Relaxed structures: P63/mmc Tb(0001) on Imma Zn2SnO4(011) [spinel (111)]

6 cells of Tb(0001) on 2 of Zn2SnO4(011), with [1-100] along [100]; the film is strained by −2.2% and −5.0% in the plane and +3.0% along its normal. The learned potential PET-MAD placed the film on the substrate, for up to three pairs of terminations. DFT then relaxed up to 6 Å on each side of the interface, with the rest of the substrate held and the rest of the film rigid, and the same atoms of each slab alone.

The interface (O80Sn20Tb30Zn40), relaxed in r2SCAN+rVV10:
170
Lattice="5.9844 0 0 0 10.6713 0 0 0 51.84" pbc="T T F"
O 5.638 3.156 6.775
O 2.613 8.488 6.795
O 2.659 1.161 6.922
O 5.6 6.487 6.912
Zn 1.146 7.531 7.545
Zn 4.21 2.187 7.623
Zn 1.227 2.18 7.943
Sn 5.777 4.772 7.981
Zn 4.189 7.495 7.958
Sn 2.795 10.119 7.981
O 4.338 0.532 9.021
O 2.949 3.024 9.038
O 1.332 5.837 9.006
O 0.009 8.357 9.04
O 1.465 0.47 9.22
O 4.453 5.805 9.224
O 0.108 3.233 9.251
O 3.205 8.623 9.261
Zn 2.838 4.819 9.888
Zn 5.829 10.152 9.882
Sn 2.984 1.45 10.365
Sn 0.001 6.785 10.358
Zn 5.981 3.354 11.134
Zn 2.993 8.69 11.14
O 1.613 2.323 11.701
O 4.37 2.333 11.685
O 0.008 5.227 11.699
O 1.383 7.667 11.682
O 4.613 7.655 11.701
O 2.994 10.564 11.703
O 2.97 4.962 11.846
O 5.96 10.295 11.842
Zn 1.496 0.585 12.95
Zn 4.488 0.585 12.95
Sn 2.992 3.253 12.95
Zn 1.496 5.92 12.95
Zn 4.488 5.92 12.95
Sn 0 8.588 12.95
O 2.992 1.537 14.055
O 0 6.873 14.055
O 0 1.331 14.203
O 1.593 4.168 14.211
O 4.391 4.168 14.211
O 2.992 6.667 14.203
O 1.399 9.504 14.211
O 4.585 9.504 14.211
Zn 0 3.172 14.929
Zn 2.992 8.508 14.929
Sn 2.992 5.075 15.48
Sn 0 10.41 15.48
Zn 2.992 1.641 16.031
Zn 0 6.977 16.031
O 1.399 0.645 16.748
O 4.585 0.645 16.748
O 1.593 5.981 16.748
O 4.391 5.981 16.748
O 2.992 3.482 16.757
O 0 8.818 16.757
O 0 3.276 16.905
O 2.992 8.612 16.905
Sn 0 1.561 18.01
Zn 1.496 4.229 18.01
Zn 4.488 4.229 18.01
Sn 2.992 6.897 18.01
Zn 1.496 9.565 18.01
Zn 4.488 9.565 18.01
O 2.992 5.181 19.116
O 0 10.517 19.116
O 1.399 2.477 19.272
O 4.585 2.477 19.272
O 0 4.975 19.264
O 1.593 7.812 19.272
O 4.391 7.812 19.272
O 2.992 10.311 19.264
Zn 2.992 1.48 19.989
Zn 0 6.816 19.989
Sn 0 3.383 20.54
Sn 2.992 8.719 20.54
Zn 2.992 5.286 21.091
Zn 0 10.621 21.091
O 0 1.791 21.817
O 1.399 4.289 21.809
O 4.585 4.289 21.809
O 2.992 7.126 21.817
O 1.593 9.625 21.809
O 4.391 9.625 21.809
O 2.992 1.585 21.965
O 0 6.921 21.965
Zn 1.496 2.537 23.071
Zn 4.488 2.537 23.071
Sn 0 5.205 23.071
Zn 1.496 7.873 23.071
Zn 4.488 7.873 23.071
Sn 2.992 10.541 23.071
O 0 3.49 24.176
O 2.992 8.825 24.176
O 1.593 0.785 24.332
O 4.391 0.785 24.332
O 2.992 3.284 24.324
O 1.399 6.121 24.332
O 4.585 6.121 24.332
O 0 8.619 24.324
Zn 2.992 5.125 25.05
Zn 0 10.46 25.05
Sn 2.992 1.692 25.601
Sn 0 7.027 25.601
Zn 0 3.594 26.152
Zn 2.992 8.93 26.152
O 2.99 0.095 26.868
O 1.594 2.602 26.866
O 4.389 2.602 26.869
O 5.982 5.431 26.868
O 1.397 7.937 26.869
O 4.586 7.938 26.866
O 2.994 5.239 27.022
O 0.002 10.575 27.022
Zn 1.474 0.837 28.109
Zn 4.507 0.834 28.116
Sn 2.989 3.526 28.125
Zn 1.515 6.169 28.117
Zn 4.466 6.173 28.109
Sn 5.982 8.862 28.125
O 2.992 1.759 29.133
O 5.984 7.095 29.134
O 0.013 1.578 29.433
O 1.606 4.417 29.415
O 4.369 4.39 29.439
O 3.005 6.914 29.433
O 1.376 9.726 29.439
O 4.598 9.753 29.415
Zn 0.013 3.404 30.398
Zn 3.005 8.74 30.399
Sn 2.999 5.323 30.716
Sn 0.007 10.659 30.716
Zn 2.971 1.727 31.011
Zn 5.961 7.065 31.011
Tb 0.987 5.131 33.218
Tb 3.979 10.467 33.218
Tb 1.042 1.818 33.282
Tb 4.057 3.433 33.309
Tb 4.034 7.153 33.283
Tb 1.065 8.769 33.309
O 4.945 1.543 33.993
O 4.909 5.329 33.996
O 1.952 6.879 33.993
O 1.917 10.665 33.995
Tb 4.976 1.669 36.224
Tb 4.987 5.213 36.228
Tb 1.984 7.005 36.224
Tb 1.995 10.549 36.228
Tb 1.952 3.444 36.492
Tb 4.944 8.78 36.493
Tb 0.988 1.661 39.297
Tb 3.98 3.439 39.297
Tb 0.988 5.218 39.297
Tb 3.98 6.996 39.297
Tb 0.988 8.775 39.297
Tb 3.98 10.553 39.297
Tb 4.943 1.653 42.242
Tb 1.951 3.432 42.242
Tb 4.943 5.21 42.242
Tb 1.951 6.989 42.242
Tb 4.943 8.768 42.242
Tb 1.951 10.546 42.242
Tb 0.999 1.646 45.053
Tb 3.991 3.425 45.053
Tb 0.999 5.203 45.053
Tb 3.991 6.982 45.053
Tb 0.999 8.761 45.053
Tb 3.991 10.539 45.053

The strained slab of P63/mmc Tb(0001) alone (Tb30), relaxed in r2SCAN+rVV10:
30
Lattice="5.9844 0 0 0 10.6713 0 0 0 25.6" pbc="T T F"
Tb 0.981 1.7 7.046
Tb 3.973 3.479 7.046
Tb 0.981 5.257 7.046
Tb 3.973 7.036 7.046
Tb 0.981 8.814 7.046
Tb 3.973 10.593 7.046
Tb 4.925 1.705 9.856
Tb 1.932 3.484 9.856
Tb 4.925 5.262 9.856
Tb 1.932 7.041 9.856
Tb 4.925 8.819 9.856
Tb 1.932 10.598 9.856
Tb 0.969 1.712 12.798
Tb 3.962 3.491 12.798
Tb 0.969 5.27 12.798
Tb 3.962 7.048 12.798
Tb 0.969 8.827 12.798
Tb 3.962 10.605 12.798
Tb 4.925 1.705 15.743
Tb 1.933 3.484 15.743
Tb 4.925 5.262 15.743
Tb 1.933 7.041 15.743
Tb 4.925 8.819 15.743
Tb 1.933 10.598 15.743
Tb 0.981 1.698 18.554
Tb 3.973 3.477 18.554
Tb 0.981 5.255 18.554
Tb 3.973 7.034 18.554
Tb 0.981 8.812 18.554
Tb 3.973 10.591 18.554

The interface (O80Sn20Tb30Zn40), relaxed in r2SCAN+rVV10:
170
Lattice="5.9844 0 0 0 10.6713 0 0 0 51.84" pbc="T T F"
O 0.385 3.166 6.766
O 3.375 8.499 6.77
O 3.368 1.16 6.901
O 0.375 6.496 6.904
Zn 1.829 2.198 7.56
Zn 4.825 7.536 7.556
Zn 4.784 2.167 7.942
Zn 1.789 7.5 7.947
Sn 0.211 4.777 7.967
Sn 3.202 10.115 7.966
O 1.658 0.525 8.992
O 3.006 3.026 9.029
O 4.651 5.859 8.99
O 0.009 8.362 9.031
O 4.524 0.464 9.211
O 5.816 3.26 9.238
O 1.532 5.799 9.213
O 2.813 8.6 9.239
Zn 3.155 4.82 9.87
Zn 0.162 10.155 9.87
Sn 3.001 1.45 10.347
Sn 0.007 6.785 10.347
Zn -0.001 3.353 11.118
Zn 2.991 8.686 11.12
O 1.611 2.333 11.664
O 4.368 2.323 11.69
O 5.977 5.226 11.683
O 1.374 7.657 11.689
O 4.604 7.669 11.666
O 2.985 10.561 11.683
O 3.014 4.961 11.828
O 0.022 10.297 11.828
Zn 1.496 0.585 12.933
Zn 4.488 0.585 12.933
Sn 2.992 3.253 12.933
Zn 1.496 5.92 12.933
Zn 4.488 5.92 12.933
Sn 0 8.588 12.933
O 2.992 1.537 14.039
O 0 6.873 14.039
O 0 1.331 14.187
O 1.593 4.168 14.195
O 4.391 4.168 14.195
O 2.992 6.667 14.187
O 1.399 9.504 14.195
O 4.585 9.504 14.195
Zn 0 3.172 14.913
Zn 2.992 8.508 14.913
Sn 2.992 5.075 15.464
Sn 0 10.41 15.464
Zn 2.992 1.641 16.015
Zn 0 6.977 16.015
O 1.399 0.645 16.732
O 4.585 0.645 16.732
O 2.992 3.482 16.74
O 1.593 5.981 16.732
O 4.391 5.981 16.732
O 0 8.818 16.74
O 0 3.276 16.889
O 2.992 8.612 16.889
Sn 0 1.561 17.994
Zn 1.496 4.229 17.994
Zn 4.488 4.229 17.994
Sn 2.992 6.897 17.994
Zn 1.496 9.565 17.994
Zn 4.488 9.565 17.994
O 2.992 5.181 19.099
O 0 10.517 19.099
O 0 4.975 19.247
O 2.992 10.311 19.247
O 1.399 2.477 19.256
O 4.585 2.477 19.256
O 1.593 7.812 19.256
O 4.391 7.812 19.256
Zn 2.992 1.48 19.973
Zn 0 6.816 19.973
Sn 0 3.383 20.524
Sn 2.992 8.719 20.524
Zn 2.992 5.286 21.075
Zn 0 10.621 21.075
O 0 1.791 21.801
O 1.399 4.289 21.793
O 4.585 4.289 21.793
O 2.992 7.126 21.801
O 1.593 9.625 21.793
O 4.391 9.625 21.793
O 2.992 1.585 21.949
O 0 6.921 21.949
Zn 1.496 2.537 23.054
Zn 4.488 2.537 23.054
Sn 0 5.205 23.054
Zn 1.496 7.873 23.054
Zn 4.488 7.873 23.054
Sn 2.992 10.541 23.054
O 0 3.49 24.16
O 2.992 8.825 24.16
O 1.593 0.785 24.316
O 4.391 0.785 24.316
O 2.992 3.284 24.308
O 1.399 6.121 24.316
O 4.585 6.121 24.316
O 0 8.619 24.308
Zn 2.992 5.125 25.033
Zn 0 10.46 25.033
Sn 2.992 1.692 25.584
Sn 0 7.027 25.584
Zn 0 3.594 26.136
Zn 2.992 8.93 26.136
O 2.992 0.094 26.853
O 1.594 2.599 26.855
O 4.389 2.599 26.856
O 0 5.429 26.853
O 1.397 7.934 26.856
O 4.586 7.934 26.855
O 2.991 5.228 27.011
O 5.983 10.564 27.011
Zn 1.482 0.831 28.091
Zn 4.502 0.832 28.095
Sn 2.991 3.517 28.12
Zn 1.51 6.167 28.095
Zn 4.474 6.166 28.091
Sn 5.983 8.853 28.12
O 2.991 1.758 29.146
O 5.983 7.094 29.146
O 0.006 1.595 29.376
O 1.61 4.423 29.391
O 4.372 4.414 29.391
O 2.999 6.931 29.376
O 1.38 9.749 29.39
O 4.603 9.758 29.391
Zn 0 3.443 30.057
Zn 2.993 8.778 30.057
Sn 0.004 0.056 30.743
Sn 2.997 5.392 30.743
Zn 2.962 1.652 31.056
Zn 5.954 6.988 31.056
O 5.977 3.48 32.126
O 2.985 8.815 32.126
Tb 0.942 5.168 33.245
Tb 3.935 10.504 33.245
Tb 0.89 1.759 33.282
Tb 4.03 3.505 33.255
Tb 3.883 7.095 33.283
Tb 1.038 8.841 33.254
O 2.98 5.245 34.027
O 5.973 10.581 34.027
Tb 3.002 5.24 36.228
Tb 0.01 10.576 36.228
Tb 3 1.697 36.333
Tb 0.007 7.033 36.333
Tb 0 3.47 36.485
Tb 2.992 8.805 36.485
Tb 0.965 1.682 39.25
Tb 3.958 3.461 39.25
Tb 0.965 5.239 39.25
Tb 3.958 7.018 39.25
Tb 0.965 8.796 39.25
Tb 3.958 10.575 39.25
Tb 2.995 1.675 42.195
Tb 0.002 3.454 42.195
Tb 2.995 5.232 42.195
Tb 0.002 7.011 42.195
Tb 2.995 8.789 42.195
Tb 0.002 10.568 42.195
Tb 0.954 1.668 45.006
Tb 3.946 3.447 45.006
Tb 0.954 5.225 45.006
Tb 3.946 7.004 45.006
Tb 0.954 8.782 45.006
Tb 3.946 10.561 45.006

The interface (O80Sn20Tb30Zn40), relaxed in r2SCAN+rVV10:
170
Lattice="5.9844 0 0 0 10.6713 0 0 0 51.84" pbc="T T F"
O 1.141 1.829 6.741
O 4.209 2.967 6.739
O 1.849 7.165 6.739
O 4.768 8.301 6.741
Zn 2.827 1.986 7.437
Zn 0.166 7.317 7.435
Sn 5.843 2.857 7.764
Sn 3.134 8.191 7.763
Zn 2.961 4.968 8.734
Zn 0.034 10.305 8.735
O 1.291 4.007 8.97
O 1.703 9.341 8.97
O 4.59 4.036 9.201
O 4.386 9.373 9.201
O 5.865 1.467 9.273
O 3.105 6.803 9.273
O 2.933 1.401 9.352
O 0.055 6.736 9.352
Zn 1.426 2.261 10.434
Sn 0.003 4.966 10.356
Zn 1.562 7.598 10.434
Sn 2.99 10.302 10.355
Zn 4.45 2.323 10.467
Zn 4.523 7.658 10.466
O 0.018 3.263 11.511
O 2.971 8.599 11.511
O 1.583 0.518 11.654
O 4.378 0.527 11.678
O 2.961 3.04 11.678
O 1.408 5.852 11.655
O 4.598 5.862 11.679
O 0.026 8.376 11.678
Zn 2.992 4.864 12.386
Zn 0 10.199 12.386
Sn 2.992 1.431 12.938
Sn 0 6.766 12.938
Zn 0 3.333 13.489
Zn 2.992 8.669 13.489
O 1.593 2.337 14.206
O 4.391 2.337 14.206
O 0 5.174 14.214
O 1.399 7.672 14.206
O 4.585 7.672 14.206
O 2.992 10.51 14.214
O 2.992 4.968 14.363
O 0 10.304 14.363
Zn 1.496 0.585 15.468
Zn 4.488 0.585 15.468
Sn 2.992 3.253 15.468
Zn 1.496 5.92 15.468
Zn 4.488 5.92 15.468
Sn 0 8.588 15.468
O 2.992 1.537 16.573
O 0 6.873 16.573
O 0 1.331 16.721
O 1.593 4.168 16.73
O 4.391 4.168 16.73
O 2.992 6.667 16.721
O 1.399 9.504 16.73
O 4.585 9.504 16.73
Zn 0 3.172 17.447
Zn 2.992 8.508 17.447
Sn 2.992 5.075 17.998
Sn 0 10.41 17.998
Zn 2.992 1.641 18.549
Zn 0 6.977 18.549
O 1.399 0.645 19.266
O 4.585 0.645 19.266
O 2.992 3.482 19.275
O 1.593 5.981 19.266
O 4.391 5.981 19.266
O 0 8.818 19.275
O 0 3.276 19.423
O 2.992 8.612 19.423
Sn 0 1.561 20.528
Zn 1.496 4.229 20.528
Zn 4.488 4.229 20.528
Sn 2.992 6.897 20.528
Zn 1.496 9.565 20.528
Zn 4.488 9.565 20.528
O 2.992 5.181 21.634
O 0 10.517 21.634
O 1.399 2.477 21.79
O 4.585 2.477 21.79
O 0 4.975 21.782
O 1.593 7.812 21.79
O 4.391 7.812 21.79
O 2.992 10.311 21.782
Zn 2.992 1.48 22.507
Zn 0 6.816 22.507
Sn 0 3.383 23.058
Sn 2.992 8.719 23.058
Zn 2.992 5.286 23.61
Zn 0 10.621 23.61
O 0 1.791 24.335
O 1.399 4.289 24.327
O 4.585 4.289 24.327
O 2.992 7.126 24.335
O 1.593 9.625 24.327
O 4.391 9.625 24.327
O 2.992 1.585 24.483
O 0 6.921 24.483
Zn 1.496 2.537 25.589
Zn 4.488 2.537 25.589
Sn 0 5.205 25.589
Zn 1.496 7.873 25.589
Zn 4.488 7.873 25.589
Sn 2.992 10.541 25.589
O 5.976 3.485 26.654
O 3.002 8.814 26.711
O 2.968 3.28 26.801
O 1.39 6.131 26.836
O 4.611 6.146 26.843
O 1.585 0.768 26.874
O 4.35 0.779 26.884
O 0.001 8.626 26.9
Zn 3.008 5.12 27.458
Zn 5.953 10.485 27.542
Sn 0.018 7.012 28.128
Sn 2.937 1.757 28.154
Zn 5.979 3.469 28.589
Zn 3.053 8.828 28.679
O 4.448 2.474 29.261
O 1.476 2.479 29.39
O 3.08 5.222 29.357
O 5.976 5.352 29.359
O 1.48 7.779 29.432
O 2.943 0.017 29.451
O 4.661 7.835 29.532
O 5.927 10.431 29.646
Zn 1.398 0.853 30.428
Zn 1.612 5.603 30.382
Zn 4.43 5.838 30.538
Zn 4.446 0.698 30.588
Sn 0.164 8.697 30.736
Sn 3.881 3.19 31.262
O 1.318 5.322 32.287
O 1.285 1.023 32.385
O 4.206 6.718 32.377
O 4.212 10.141 32.514
Tb 0.616 3.166 32.605
Tb 3.242 8.426 33.343
Tb 3.259 1.251 33.442
Tb 3.255 4.994 33.507
Tb 0.172 6.659 33.537
Tb 0.179 10.297 33.618
Tb 4.484 3.103 36.135
Tb 1.358 8.446 36.273
Tb 1.363 1.383 36.508
Tb 1.343 4.862 36.47
Tb 4.289 6.703 36.546
Tb 4.272 10.221 36.575
Tb 3.347 1.342 39.277
Tb 0.355 3.121 39.277
Tb 3.347 4.899 39.277
Tb 0.355 6.678 39.277
Tb 3.347 8.456 39.277
Tb 0.355 10.235 39.277
Tb 1.318 1.335 42.221
Tb 4.31 3.113 42.221
Tb 1.318 4.892 42.221
Tb 4.31 6.67 42.221
Tb 1.318 8.449 42.221
Tb 4.31 10.227 42.221
Tb 3.359 1.328 45.033
Tb 0.366 3.106 45.033
Tb 3.359 4.885 45.033
Tb 0.366 6.663 45.033
Tb 3.359 8.442 45.033
Tb 0.366 10.221 45.033
